Relaxed point defects in Zn3CdS4 (I-42m)

Each is one defect in a periodic cell, named by the atoms that it adds and removes. Nearby atoms may have rearranged, and its site needn't be the most stable one. Unless it was free, the lattice is the bulk crystal's, which may come from another functional.

S in place of one Zn atom (Cd6S25Zn17, charge +1, atomic moments summing to 0.7 μB), relaxed in r2SCAN:
48
Lattice="2.7579 -8.2738 -5.4916 2.7579 8.2738 -5.4916 8.2738 -2.7579 5.4916" pbc="T T T"
S 5.496 -0.039 -10.46
Zn 5.656 -2.886 -8.087
Zn 8.396 -0.14 -8.141
Zn 5.382 2.879 -8.143
S 4.032 -4.08 -6.941
S 7.018 -1.485 -6.857
S 4.037 1.493 -6.877
Cd 5.48 -5.572 -5.537
Cd 5.537 0.019 -5.475
Zn 8.25 2.731 -5.526
Zn 8.29 -2.821 -5.432
S 6.925 -4.116 -4.064
S 4.076 -1.475 -4.096
S 9.564 -1.446 -4.055
S 4.093 4.087 -4.067
S 6.981 1.476 -4.04
S 3.976 -7.062 -3.837
S 12.543 -4.017 -3.781
Zn 8.273 -5.528 -2.768
Zn 5.516 -2.756 -2.77
Zn 2.784 0.007 -2.821
Zn 8.27 0.017 -2.742
Zn 5.53 2.772 -2.747
Zn 10.9 -2.627 -2.605
S 1.347 -1.356 -1.656
S 6.811 -6.819 -1.476
S 4.224 -4.228 -1.477
S 6.815 -1.297 -1.475
S 4.211 1.299 -1.47
S 9.76 1.327 -1.462
S 6.834 4.256 -1.464
S 9.714 -4.227 -1.445
Cd 8.289 -8.342 -0.088
Cd 2.726 -2.714 -0.1
Cd 8.322 2.819 -0.074
Zn 11.028 -5.509 -0.008
Cd 8.253 -2.743 0.003
Zn 5.548 0.032 -0.038
Zn 11.009 0.052 0.033
S 9.718 -6.854 1.362
S 6.781 -4.239 1.373
S 4.203 -1.275 1.352
S 9.739 -1.278 1.41
S 6.847 1.375 1.372
Zn 8.257 -5.531 2.636
Zn 5.496 -2.755 2.638
Zn 8.259 0.021 2.661
S 6.911 -1.406 3.841

Cd in place of one S atom (Cd7S23Zn18, charge +2), relaxed in r2SCAN:
48
Lattice="2.7579 -8.2738 -5.4916 2.7579 8.2738 -5.4916 8.2738 -2.7579 5.4916" pbc="T T T"
Zn 5.541 -2.78 -8.285
Zn 8.639 -0.282 -7.921
Zn 5.229 3.131 -7.945
S 4.052 -4.034 -6.962
S 6.963 -1.459 -6.931
S 4.066 1.456 -6.949
Cd 5.625 -5.401 -5.622
Zn 8.28 -2.778 -5.466
Zn 2.791 -2.705 -5.523
Zn 8.256 2.742 -5.472
Cd 5.536 0.031 -5.449
Cd 11.032 -0.016 -5.449
Cd 5.492 5.515 -5.441
S 12.54 -4.005 -4.059
S 4.066 -1.454 -4.067
S 9.549 -1.449 -4.054
S 4.057 4.023 -4.051
S 6.963 -4.053 -4.024
S 6.987 1.48 -4.024
Cd 3.939 -7.095 -3.916
Zn 8.321 -5.497 -2.763
Zn 5.518 -2.707 -2.752
Zn 11.001 -2.728 -2.784
Zn 2.778 0.017 -2.797
Zn 10.98 2.745 -2.783
Zn 8.27 5.462 -2.79
Zn 8.269 0.006 -2.731
Zn 5.519 2.746 -2.727
S 9.688 -9.693 -1.505
S 9.763 -4.198 -1.467
S 1.345 -1.346 -1.515
S 6.85 -6.779 -1.433
S 4.24 -4.187 -1.427
S 6.82 -1.288 -1.448
S 4.215 1.268 -1.438
S 9.743 1.298 -1.442
S 6.811 4.228 -1.444
Zn 10.758 5.233 -0.377
Cd 8.28 -2.757 -0.029
Zn 5.562 0.021 -0.012
Zn 11.005 -0.005 0.007
Cd 8.266 2.749 -0.008
S 9.723 -6.76 1.389
S 6.817 -4.223 1.41
S 4.256 -1.309 1.41
S 9.732 -1.302 1.434
S 6.821 1.305 1.442
Zn 8.3 0.012 2.706

Cd in place of one S atom (Cd7S23Zn18, charge +4), relaxed in r2SCAN:
48
Lattice="2.7579 -8.2738 -5.4916 2.7579 8.2738 -5.4916 8.2738 -2.7579 5.4916" pbc="T T T"
Zn 5.495 -2.902 -8.298
Cd 5.792 0.273 -8.33
Zn 8.789 -0.354 -7.881
Zn 5.175 3.287 -7.904
S 4.012 -4.054 -6.965
S 6.969 -1.443 -6.937
S 4.1 1.468 -6.946
Cd 5.796 -5.245 -5.783
Zn 2.783 -2.692 -5.534
Zn 8.273 2.753 -5.474
Cd 5.523 5.519 -5.472
Zn 8.403 -2.876 -5.33
Cd 5.533 0.012 -5.183
S 12.501 -4.015 -4.105
S 9.561 -1.39 -4.063
S 4.103 4.035 -4.052
S 6.962 -4.044 -3.994
S 4.013 -1.491 -4.02
S 7.041 1.512 -3.989
Zn 8.324 -5.526 -2.78
Zn 2.76 0.029 -2.768
Zn 5.512 -2.699 -2.727
Zn 10.861 -2.726 -2.749
Zn 8.278 0.009 -2.694
Zn 5.529 2.731 -2.725
S 9.676 -9.677 -1.52
S 6.816 -6.763 -1.473
S 9.729 -4.216 -1.463
S 1.347 -1.348 -1.504
S 6.819 -1.276 -1.453
S 9.804 1.299 -1.462
S 6.796 4.269 -1.466
S 4.258 -4.212 -1.442
S 4.236 1.254 -1.446
Zn 10.672 5.171 -0.509
Cd 8.16 2.638 -0.162
Cd 8.276 -8.245 -0.002
Cd 8.253 -2.759 -0.035
Zn 5.573 0.019 -0.003
Zn 10.918 0.108 0.133
S 9.714 -6.747 1.356
S 6.815 -4.22 1.408
S 4.27 -1.324 1.379
S 9.738 -1.332 1.42
S 6.84 1.299 1.439
Zn 8.25 -5.492 2.667
Zn 5.531 -2.798 2.668
Zn 8.306 -0.028 2.674

Cd in place of one S atom (Cd7S23Zn18, charge -2), relaxed in r2SCAN:
48
Lattice="2.7579 -8.2738 -5.4916 2.7579 8.2738 -5.4916 8.2738 -2.7579 5.4916" pbc="T T T"
Cd 6.242 0.784 -9.106
Zn 5.464 -2.78 -8.074
Zn 5.412 2.778 -7.957
S 7.036 -1.448 -6.988
S 4.112 -4.189 -6.821
S 3.819 1.514 -6.694
Cd 5.57 0.028 -5.625
Zn 2.802 -2.838 -5.488
Zn 8.172 -2.788 -5.499
Cd 5.413 5.618 -5.463
Cd 5.335 -6.217 -5.253
Cd 11.169 -0.124 -5.345
S 6.883 -4.148 -4.127
S 4.125 -1.478 -4.137
S 7.007 1.47 -4.096
S 9.56 -1.537 -4.033
S 4.008 4.093 -4.021
S 12.578 -4.011 -3.949
Zn 6.024 -7.656 -3.098
Zn 8.269 -5.443 -2.772
Zn 5.526 -2.812 -2.803
Zn 2.834 -0.043 -2.841
Zn 8.289 -0.005 -2.787
Zn 10.989 2.707 -2.811
Zn 5.519 2.763 -2.8
Zn 8.192 5.463 -2.84
Zn 11.074 -2.762 -2.68
S 9.568 -9.673 -1.656
S 1.306 -1.354 -1.634
S 4.297 1.245 -1.57
S 6.867 -1.346 -1.502
S 6.792 4.216 -1.463
S 9.775 -4.246 -1.417
S 4.21 -4.129 -1.35
S 9.669 1.339 -1.436
S 7.06 -6.748 -1.244
Zn 0.436 0.58 -0.637
Zn 5.558 -0.031 -0.086
Zn 5.539 -5.5 -0.039
Cd 8.3 -2.777 -0.003
Cd 8.339 2.912 0.044
Zn 10.845 0.08 0.153
S 6.808 -4.226 1.424
S 4.274 -1.315 1.366
S 6.798 1.377 1.356
S 9.776 -6.816 1.52
S 9.625 -1.29 1.535
Zn 8.201 0.147 2.754

Cd in place of one S atom (Cd7S23Zn18, charge +1, atomic moments summing to 0.5 μB), relaxed in r2SCAN:
48
Lattice="2.7579 -8.2738 -5.4916 2.7579 8.2738 -5.4916 8.2738 -2.7579 5.4916" pbc="T T T"
Zn 5.516 -2.805 -8.257
Zn 5.253 3.092 -7.958
S 7.001 -1.408 -7.007
S 4.062 1.441 -6.952
S 4.108 -4.117 -6.895
Zn 2.827 -2.74 -5.525
Zn 8.301 -2.722 -5.521
Cd 5.55 0.001 -5.484
Zn 8.261 2.742 -5.483
Cd 5.454 5.538 -5.49
Cd 5.68 -5.481 -5.418
S 12.424 -4.151 -4.055
S 4.064 -1.443 -4.054
S 9.581 -1.439 -4.067
S 4.049 4.028 -4.07
Cd 3.929 -7.084 -3.998
S 7.05 -3.966 -4.002
S 6.983 1.467 -4.047
Zn 11.013 -2.769 -2.798
Zn 5.528 -2.704 -2.75
Zn 5.5 2.74 -2.757
Zn 10.977 2.767 -2.782
Zn 8.222 5.468 -2.824
Zn 8.334 -5.478 -2.743
Zn 2.748 0.001 -2.746
Zn 8.274 -0.003 -2.75
Zn 5.856 -8.362 -2.563
S 9.646 -9.743 -1.562
S 1.262 -1.315 -1.488
S 9.741 1.289 -1.464
S 6.789 4.215 -1.472
S 6.919 -6.759 -1.372
S 4.239 -4.184 -1.429
S 9.782 -4.202 -1.431
S 6.834 -1.286 -1.441
S 4.219 1.283 -1.446
Zn 10.771 5.366 -0.176
Cd 8.352 -8.31 0.028
Cd 8.287 -2.758 -0.013
Zn 5.55 0.021 -0.02
Zn 11.003 -0.009 -0.002
Cd 8.204 2.694 -0.046
S 9.742 -6.75 1.413
S 6.8 -4.219 1.403
S 4.225 -1.304 1.373
S 9.74 -1.3 1.442
S 6.798 1.284 1.465
Zn 8.291 -0.006 2.737

Cd in place of one S atom (Cd7S23Zn18, charge +3, atomic moments summing to 0.5 μB), relaxed in r2SCAN:
48
Lattice="2.7579 -8.2738 -5.4916 2.7579 8.2738 -5.4916 8.2738 -2.7579 5.4916" pbc="T T T"
Cd 6.036 0.521 -8.659
Zn 5.505 -2.855 -8.261
Zn 8.691 -0.27 -7.956
Zn 5.242 3.184 -7.958
S 4.099 1.428 -6.96
S 4.015 -4.062 -6.946
S 6.941 -1.43 -6.947
Cd 5.728 -5.311 -5.706
Zn 2.773 -2.709 -5.511
Cd 11.027 0.001 -5.47
Zn 8.264 2.744 -5.464
Zn 8.315 -2.804 -5.414
Cd 5.502 5.509 -5.449
Cd 5.517 0.004 -5.308
S 12.508 -4.023 -4.051
S 9.548 -1.424 -4.055
S 6.96 -4.045 -4.002
S 4.026 -1.481 -4.022
S 7.006 1.486 -4.006
S 4.067 4.024 -4.043
Zn 8.317 -5.515 -2.763
Zn 10.911 -2.74 -2.753
Zn 2.755 0.015 -2.762
Zn 8.271 5.466 -2.786
Zn 5.511 -2.708 -2.725
Zn 8.27 0.008 -2.711
Zn 5.52 2.731 -2.728
S 9.684 -9.69 -1.501
S 1.334 -1.354 -1.488
S 6.834 -6.77 -1.442
S 4.249 -4.199 -1.418
S 9.735 -4.216 -1.448
S 6.819 -1.283 -1.444
S 4.22 1.256 -1.433
S 9.773 1.292 -1.448
S 6.789 4.242 -1.444
Zn 10.728 5.219 -0.408
Cd 8.208 2.686 -0.083
Cd 8.256 -2.762 -0.016
Zn 5.567 0.018 -0.001
Zn 10.986 0.032 0.047
S 9.706 -6.762 1.383
S 6.807 -4.225 1.426
S 4.267 -1.327 1.396
S 9.748 -1.322 1.422
S 6.829 1.298 1.45
Zn 8.233 -5.514 2.698
Zn 8.305 -0.024 2.685

Cd in place of one S atom (Cd7S23Zn18, charge -1, atomic moments summing to 0.5 μB), loosely relaxed in r2SCAN:
48
Lattice="2.7579 -8.2738 -5.4916 2.7579 8.2738 -5.4916 8.2738 -2.7579 5.4916" pbc="T T T"
Zn 5.543 -2.675 -8.174
Zn 8.407 -0.016 -8.061
Zn 5.413 2.848 -8.025
S 4.055 -4.006 -6.987
S 7.058 -1.555 -6.784
S 3.928 1.495 -6.751
Cd 5.168 -5.913 -5.572
Cd 5.574 0.028 -5.534
Zn 8.203 -2.945 -5.372
Cd 11.101 -0.133 -5.357
S 6.786 -4.301 -4.111
S 4.107 -1.507 -4.136
S 12.696 -3.837 -3.989
S 9.537 -1.56 -3.989
S 7.017 1.472 -4.046
S 4.05 4.106 -4.017
Cd 3.643 -7.378 -3.749
Zn 8.234 -5.548 -2.765
Zn 5.497 -2.848 -2.795
Zn 2.867 -0.031 -2.847
Zn 10.965 2.723 -2.815
Zn 5.549 2.779 -2.756
Zn 11.079 -2.765 -2.674
Zn 8.28 -0.011 -2.73
S 9.62 -9.637 -1.641
S 1.342 -1.366 -1.644
S 9.714 -4.24 -1.457
S 6.815 -1.351 -1.496
S 4.282 1.28 -1.522
S 9.709 1.328 -1.412
S 6.843 4.219 -1.432
S 6.952 -6.843 -1.311
S 4.196 -4.142 -1.333
Zn 0.539 0.596 -0.781
Zn 5.56 0.009 -0.056
Zn 11.012 -5.555 -0.025
Zn 5.531 -5.529 -0.034
Cd 8.288 -2.756 -0.009
Cd 2.698 -2.632 0.054
Zn 10.946 0.06 0.118
Cd 8.454 2.97 0.055
S 6.839 1.424 1.311
S 6.793 -4.216 1.41
S 4.267 -1.25 1.422
S 9.719 -6.802 1.465
S 9.673 -1.287 1.498
Zn 5.464 -2.781 2.669
Zn 8.213 0.155 2.67

Cd in place of one S atom (Cd7S23Zn18, charge -3, atomic moments summing to 0.5 μB), loosely relaxed in r2SCAN:
48
Lattice="2.7579 -8.2738 -5.4916 2.7579 8.2738 -5.4916 8.2738 -2.7579 5.4916" pbc="T T T"
Cd 6.349 0.677 -9.02
Zn 5.449 -2.744 -8.1
Zn 5.492 2.779 -8.105
S 4.08 -4.136 -6.866
S 7.03 -1.538 -6.906
S 3.829 1.541 -6.744
Cd 5.573 0.05 -5.682
Zn 2.793 -2.818 -5.494
Zn 8.177 -2.846 -5.449
Cd 5.397 5.652 -5.434
Cd 11.176 -0.116 -5.346
Cd 5.263 -6.141 -5.21
S 4.132 -1.458 -4.151
S 6.888 -4.153 -4.064
S 6.996 1.477 -4.113
S 12.563 -3.976 -3.979
S 9.567 -1.535 -4.037
S 3.987 4.104 -4.032
Zn 6.08 -7.741 -3.176
Zn 5.509 -2.795 -2.781
Zn 2.843 -0.028 -2.846
Zn 8.297 0.007 -2.816
Zn 10.982 2.727 -2.802
Zn 5.504 2.768 -2.816
Zn 8.224 5.43 -2.801
Zn 8.248 -5.469 -2.723
Zn 11.064 -2.762 -2.681
S 9.601 -9.715 -1.605
S 1.321 -1.341 -1.647
S 4.275 1.281 -1.568
S 6.869 -1.31 -1.511
S 6.787 4.191 -1.464
S 9.754 -4.229 -1.41
S 9.656 1.349 -1.447
S 4.19 -4.098 -1.34
S 7.029 -6.795 -1.248
Zn 0.487 0.562 -0.548
Zn 5.521 -5.504 -0.072
Zn 5.543 0.006 -0.106
Cd 8.282 -2.757 -0.001
Zn 10.853 0.079 0.121
Cd 8.313 2.892 0.09
S 4.366 -1.373 1.342
S 6.802 -4.239 1.405
S 6.762 1.356 1.39
S 9.752 -6.773 1.501
S 9.627 -1.277 1.526
Zn 8.186 0.122 2.775

Zn in place of one S atom (Cd6S23Zn19, charge +2), loosely relaxed in r2SCAN:
48
Lattice="2.7579 -8.2738 -5.4916 2.7579 8.2738 -5.4916 8.2738 -2.7579 5.4916" pbc="T T T"
Zn 5.539 -2.785 -8.277
Zn 8.596 -0.25 -7.966
Zn 5.265 3.089 -7.985
S 4.047 -4.041 -6.951
S 4.075 1.456 -6.955
S 6.961 -1.452 -6.938
Cd 5.622 -5.405 -5.617
Zn 8.275 -2.773 -5.47
Zn 2.78 -2.707 -5.519
Cd 5.534 0.03 -5.45
Cd 11.019 -0.013 -5.462
Zn 8.255 2.742 -5.472
Cd 5.499 5.505 -5.45
S 4.062 -1.454 -4.067
S 9.546 -1.451 -4.055
S 6.958 -4.057 -4.026
S 12.55 -3.998 -4.049
S 6.983 1.478 -4.023
S 4.057 4.022 -4.049
Zn 3.925 -7.101 -3.906
Zn 8.321 -5.5 -2.766
Zn 5.517 -2.706 -2.754
Zn 11.003 -2.728 -2.781
Zn 2.775 0.015 -2.795
Zn 10.984 2.745 -2.781
Zn 8.272 5.467 -2.782
Zn 8.27 0.007 -2.73
Zn 5.518 2.749 -2.722
S 9.7 -9.695 -1.493
S 9.759 -4.199 -1.469
S 1.344 -1.34 -1.504
S 6.836 -6.778 -1.448
S 4.242 -4.197 -1.439
S 6.819 -1.289 -1.447
S 4.209 1.267 -1.43
S 9.746 1.299 -1.44
S 6.812 4.229 -1.438
Zn 10.799 5.271 -0.329
Cd 8.281 -2.757 -0.027
Zn 5.564 0.02 -0.009
Zn 11.009 -0.008 0.006
Cd 8.278 2.757 -0.003
S 9.723 -6.772 1.388
S 6.817 -4.221 1.412
S 4.252 -1.308 1.408
S 9.733 -1.305 1.433
S 6.827 1.306 1.44
Zn 8.3 0.008 2.706

Zn in place of one S atom (Cd6S23Zn19, charge +4), loosely relaxed in r2SCAN:
48
Lattice="2.7579 -8.2738 -5.4916 2.7579 8.2738 -5.4916 8.2738 -2.7579 5.4916" pbc="T T T"
Zn 5.511 -2.959 -8.347
Zn 5.387 -0.118 -8.005
Zn 5.238 3.233 -7.967
Zn 8.725 -0.286 -7.933
S 4.028 -4.053 -6.979
S 6.924 -1.396 -6.997
S 4.143 1.441 -7.004
Cd 5.787 -5.257 -5.772
Zn 2.801 -2.681 -5.55
Zn 8.393 -2.881 -5.329
Cd 5.575 0.049 -5.125
S 12.518 -4.005 -4.112
S 9.539 -1.36 -4.095
S 4.134 4.006 -4.085
S 6.96 -4.047 -4.003
S 4.032 -1.476 -4.038
S 7.075 1.548 -3.963
Zn 8.324 -5.525 -2.78
Zn 10.808 -2.702 -2.785
Zn 2.771 0.033 -2.774
Zn 5.517 -2.696 -2.732
Zn 8.291 0.021 -2.677
Zn 5.539 2.742 -2.703
S 9.699 -9.673 -1.509
S 6.828 -6.755 -1.464
S 9.736 -4.205 -1.472
S 1.358 -1.337 -1.512
S 6.825 -1.27 -1.456
S 9.827 1.302 -1.458
S 6.8 4.29 -1.459
S 4.266 -4.202 -1.447
S 4.239 1.263 -1.446
Zn 10.743 5.225 -0.465
Cd 8.156 2.632 -0.176
Cd 8.298 -8.23 -0.012
Zn 5.532 -5.499 0.012
Cd 8.253 -2.756 -0.037
Cd 2.783 -2.741 0.003
Zn 5.574 0.021 -0.002
Zn 10.919 0.093 0.127
S 9.738 -6.735 1.35
S 6.82 -4.202 1.42
S 4.266 -1.308 1.382
S 9.741 -1.33 1.419
S 6.844 1.305 1.433
Zn 8.264 -5.487 2.662
Zn 5.539 -2.764 2.675
Zn 8.305 -0.025 2.67

Zn in place of one S atom (Cd6S23Zn19, charge -2), loosely relaxed in r2SCAN:
48
Lattice="2.7579 -8.2738 -5.4916 2.7579 8.2738 -5.4916 8.2738 -2.7579 5.4916" pbc="T T T"
Zn 5.489 -2.736 -8.116
Zn 5.372 2.739 -7.988
S 7.069 -1.415 -6.989
S 4.143 -4.176 -6.853
S 3.831 1.484 -6.709
Cd 5.575 0.024 -5.614
Zn 2.807 -2.853 -5.505
Zn 8.168 -2.798 -5.499
Cd 11.154 -0.086 -5.37
Cd 5.344 -6.287 -5.28
S 6.87 -4.182 -4.138
S 4.121 -1.487 -4.137
S 7.008 1.474 -4.088
S 12.655 -3.936 -4.024
S 9.557 -1.525 -4.045
S 4.028 4.093 -4.021
Zn 3.582 -7.221 -3.691
Zn 5.792 -7.805 -2.963
Zn 8.273 -5.463 -2.786
Zn 5.511 -2.841 -2.8
Zn 2.816 -0.054 -2.839
Zn 8.289 -0.004 -2.772
Zn 10.986 2.743 -2.784
Zn 5.531 2.77 -2.779
Zn 8.197 5.483 -2.843
Zn 11.106 -2.756 -2.736
S 9.584 -9.676 -1.638
S 1.285 -1.309 -1.583
S 4.301 1.229 -1.563
S 9.804 -4.254 -1.461
S 6.867 -1.367 -1.506
S 6.81 4.219 -1.456
S 4.182 -4.147 -1.361
S 9.681 1.336 -1.424
S 7.024 -6.755 -1.291
Zn 0.268 0.461 -0.404
Zn 5.582 -0.034 -0.075
Zn 5.531 -5.496 -0.047
Cd 8.328 -2.799 -0.026
Cd 2.677 -2.647 0.027
Zn 10.875 0.065 0.147
Cd 8.365 2.92 0.066
S 6.806 -4.216 1.413
S 4.267 -1.28 1.381
S 6.827 1.366 1.357
S 9.75 -6.784 1.52
S 9.64 -1.301 1.522
Zn 8.226 0.119 2.763

Zn in place of one S atom (Cd6S23Zn19, charge -4), loosely relaxed in r2SCAN:
48
Lattice="2.7579 -8.2738 -5.4916 2.7579 8.2738 -5.4916 8.2738 -2.7579 5.4916" pbc="T T T"
Zn 5.399 -2.872 -8.165
S 4.011 -4.197 -6.859
S 6.899 -1.757 -6.9
S 3.769 1.405 -6.857
Cd 6.218 0.695 -6.732
Zn 8.208 -2.881 -5.499
Zn 13.773 -2.76 -5.487
Zn 2.893 -2.718 -5.445
Cd 5.361 5.609 -5.371
Cd 11.3 -0.089 -5.249
Cd 5.333 -5.734 -4.985
S 6.945 1.414 -4.23
S 12.363 -4.216 -4.058
S 9.565 -1.533 -4.106
S 4.196 -1.351 -4.144
S 3.938 3.98 -4.09
S 7.067 -4.052 -3.898
Zn 3.693 -7.17 -3.776
Zn 5.781 -7.848 -3.016
Zn 3.304 -5.069 -2.962
Zn 8.27 0.012 -2.911
Zn 5.441 2.618 -2.883
Zn 5.555 -2.622 -2.787
Zn 2.842 -0.082 -2.795
Zn 8.176 5.445 -2.751
Zn 11.022 -2.815 -2.734
Zn 10.991 2.785 -2.724
Zn 8.274 -5.549 -2.621
S 9.608 -9.835 -1.481
S 1.276 -1.3 -1.5
S 9.654 1.302 -1.503
S 6.734 4.078 -1.52
S 9.756 -4.257 -1.393
S 6.894 -1.205 -1.45
S 4.152 1.326 -1.445
S 7.02 -6.845 -1.195
S 4.366 -3.911 -1.226
Zn 5.436 -0.004 -0.055
Zn 5.585 -5.477 0.012
Cd 8.293 -2.754 -0.027
Zn 10.861 -0.077 0.009
Cd 8.148 2.662 0.001
S 4.267 -1.342 1.439
S 9.764 -6.624 1.524
S 6.823 -4.179 1.47
S 9.635 -1.321 1.542
S 6.711 1.229 1.486
Zn 8.174 -0.038 2.85

Zn in place of one S atom (Cd6S23Zn19, charge +1, atomic moments summing to 0.5 μB), relaxed in r2SCAN:
48
Lattice="2.7579 -8.2738 -5.4916 2.7579 8.2738 -5.4916 8.2738 -2.7579 5.4916" pbc="T T T"
Zn 5.553 -2.733 -8.275
Zn 8.412 -0.076 -7.949
Zn 5.342 3.025 -7.945
S 4.037 -4.014 -7.027
S 6.986 -1.531 -6.86
S 4.079 1.442 -6.922
Cd 5.361 -5.601 -5.62
Cd 5.559 -0.008 -5.458
Zn 8.294 2.742 -5.454
Zn 2.751 2.755 -5.477
Zn 8.234 -2.878 -5.43
Cd 11.044 -0.073 -5.412
Cd 5.505 5.573 -5.439
S 6.857 -4.183 -4.072
S 12.651 -3.904 -4.096
S 4.059 -1.488 -4.087
S 4.065 4.048 -4.055
S 9.534 -1.518 -4.037
S 6.991 1.469 -4.024
Zn 3.997 -7.177 -3.886
Zn 8.277 -5.525 -2.771
Zn 5.523 -2.758 -2.776
Zn 11.055 -2.758 -2.781
Zn 2.787 -0.004 -2.817
Zn 10.995 2.743 -2.78
Zn 8.216 5.515 -2.791
Zn 8.274 -0.012 -2.734
Zn 5.517 2.753 -2.727
S 9.66 -9.663 -1.563
S 9.75 -4.213 -1.488
S 1.339 -1.331 -1.534
S 6.801 -1.302 -1.458
S 4.2 1.28 -1.465
S 4.256 -4.18 -1.384
S 9.752 1.287 -1.445
S 6.821 4.217 -1.44
S 6.909 -6.791 -1.347
Zn 11.045 -5.505 -0.053
Cd 8.282 -2.761 -0.035
Zn 5.528 0.029 -0.02
Cd 8.366 2.832 -0.003
S 9.765 -6.815 1.429
S 6.811 -4.196 1.438
S 9.728 -1.294 1.428
S 6.831 1.362 1.368
S 4.194 -1.217 1.456
Zn 8.252 0.046 2.661
Zn 8.256 -2.71 5.166

Zn in place of one S atom (Cd6S23Zn19, charge +3, atomic moments summing to 0.5 μB), loosely relaxed in r2SCAN:
48
Lattice="2.7579 -8.2738 -5.4916 2.7579 8.2738 -5.4916 8.2738 -2.7579 5.4916" pbc="T T T"
Zn 5.805 0.282 -8.41
Zn 5.509 -2.879 -8.285
Zn 8.571 -0.191 -8.02
Zn 5.335 3.068 -8.04
S 4.02 -4.059 -6.959
S 6.896 -1.41 -6.964
S 4.127 1.394 -6.978
Cd 5.743 -5.295 -5.724
Zn 2.77 -2.716 -5.516
Zn 8.281 2.753 -5.469
Cd 5.526 5.509 -5.473
Zn 8.326 -2.793 -5.414
Cd 5.52 0.011 -5.257
S 9.548 -1.407 -4.06
S 4.088 4.019 -4.057
S 6.964 -4.029 -4.015
S 12.536 -3.988 -4.038
S 4.02 -1.491 -4.02
S 7.022 1.5 -3.998
Zn 8.307 -5.512 -2.773
Zn 10.887 -2.737 -2.751
Zn 2.757 0.016 -2.761
Zn 5.508 -2.715 -2.72
Zn 8.276 0.017 -2.696
Zn 5.53 2.737 -2.719
S 9.7 -9.684 -1.502
S 6.823 -6.768 -1.462
S 9.726 -4.219 -1.45
S 1.338 -1.337 -1.483
S 4.254 -4.218 -1.431
S 6.821 -1.284 -1.445
S 4.226 1.261 -1.437
S 9.795 1.301 -1.447
S 6.795 4.263 -1.445
Zn 10.78 5.274 -0.366
Cd 8.215 2.694 -0.097
Cd 8.266 -8.255 -0.005
Cd 8.255 -2.762 -0.015
Zn 5.567 0.017 0.001
Zn 10.991 0.036 0.049
S 9.733 -6.786 1.389
S 6.811 -4.216 1.434
S 4.244 -1.293 1.407
S 9.755 -1.322 1.417
S 6.835 1.309 1.441
Zn 8.264 -5.507 2.689
Zn 5.514 -2.776 2.699
Zn 8.306 -0.022 2.675

Zn in place of one S atom (Cd6S23Zn19, charge -1, atomic moments summing to 0.6 μB), relaxed in r2SCAN:
48
Lattice="2.7579 -8.2738 -5.4916 2.7579 8.2738 -5.4916 8.2738 -2.7579 5.4916" pbc="T T T"
Zn 5.566 -2.662 -8.194
Zn 8.308 0.01 -8.091
Zn 5.476 2.766 -8.069
S 4.082 -4.015 -6.997
S 7.047 -1.545 -6.782
S 3.952 1.497 -6.765
Cd 5.059 -5.979 -5.545
Cd 5.562 0.022 -5.51
Zn 8.195 -2.944 -5.377
Cd 11.068 -0.104 -5.4
S 6.778 -4.306 -4.129
S 4.084 -1.509 -4.121
S 12.783 -3.754 -4.03
S 9.54 -1.55 -4.005
S 7.008 1.48 -4.032
S 4.066 4.11 -4.016
Zn 3.684 -7.345 -3.714
Zn 8.234 -5.545 -2.788
Zn 5.507 -2.85 -2.802
Zn 2.842 -0.03 -2.823
Zn 11.105 -2.733 -2.705
Zn 8.284 -0.007 -2.73
Zn 5.537 2.782 -2.722
S 9.636 -9.644 -1.628
S 1.325 -1.355 -1.617
S 9.74 -4.235 -1.496
S 6.812 -1.344 -1.496
S 4.24 1.297 -1.489
S 4.199 -4.159 -1.357
S 9.722 1.338 -1.417
S 6.855 4.23 -1.422
S 6.914 -6.838 -1.349
Zn 0.391 0.457 -0.543
Zn 5.553 0.02 -0.054
Zn 11.018 -5.564 -0.044
Zn 5.53 -5.523 -0.025
Cd 8.304 -2.76 -0.03
Cd 2.721 -2.646 0.034
Zn 10.964 0.066 0.109
Cd 8.488 2.992 0.064
S 6.863 1.426 1.307
S 6.808 -4.212 1.407
S 4.243 -1.228 1.429
S 9.747 -6.836 1.453
S 9.689 -1.284 1.487
Zn 8.244 -5.558 2.663
Zn 5.466 -2.761 2.659
Zn 8.228 0.139 2.677

Zn in place of one S atom (Cd6S23Zn19, charge -3, atomic moments summing to 0.5 μB), loosely relaxed in r2SCAN:
48
Lattice="2.7579 -8.2738 -5.4916 2.7579 8.2738 -5.4916 8.2738 -2.7579 5.4916" pbc="T T T"
Zn 6.37 0.898 -9.099
Zn 5.441 2.753 -8.163
Zn 5.484 -2.698 -8.137
S 4.114 -4.112 -6.893
S 7.08 -1.525 -6.899
S 3.848 1.521 -6.759
Cd 5.587 0.047 -5.685
Zn 2.813 -2.806 -5.511
Zn 8.194 -2.866 -5.435
Cd 11.171 -0.086 -5.362
Cd 5.221 -6.175 -5.196
S 6.885 -4.202 -4.085
S 4.136 -1.451 -4.137
S 6.997 1.474 -4.102
S 12.665 -3.889 -4.035
S 9.576 -1.525 -4.036
S 4.01 4.106 -4.031
Zn 5.756 -7.985 -2.969
Zn 5.513 -2.828 -2.797
Zn 2.836 -0.025 -2.816
Zn 8.298 0.007 -2.797
Zn 5.514 2.768 -2.791
Zn 10.976 2.764 -2.79
Zn 8.229 5.461 -2.814
Zn 8.255 -5.514 -2.747
Zn 11.103 -2.76 -2.727
S 9.62 -9.698 -1.61
S 1.302 -1.309 -1.602
S 9.771 -4.238 -1.455
S 6.857 -1.326 -1.51
S 4.267 1.289 -1.526
S 6.818 4.193 -1.457
S 4.179 -4.13 -1.372
S 9.668 1.355 -1.437
S 6.987 -6.824 -1.304
Zn 0.346 0.473 -0.368
Zn 5.521 -5.514 -0.083
Zn 5.547 -0.005 -0.083
Cd 8.309 -2.768 -0.022
Cd 2.673 -2.642 0.027
Zn 10.887 0.075 0.107
Cd 8.361 2.922 0.122
S 6.797 -4.224 1.386
S 4.322 -1.335 1.366
S 6.799 1.347 1.373
S 9.733 -6.722 1.486
S 9.652 -1.281 1.513
Zn 8.221 0.119 2.766
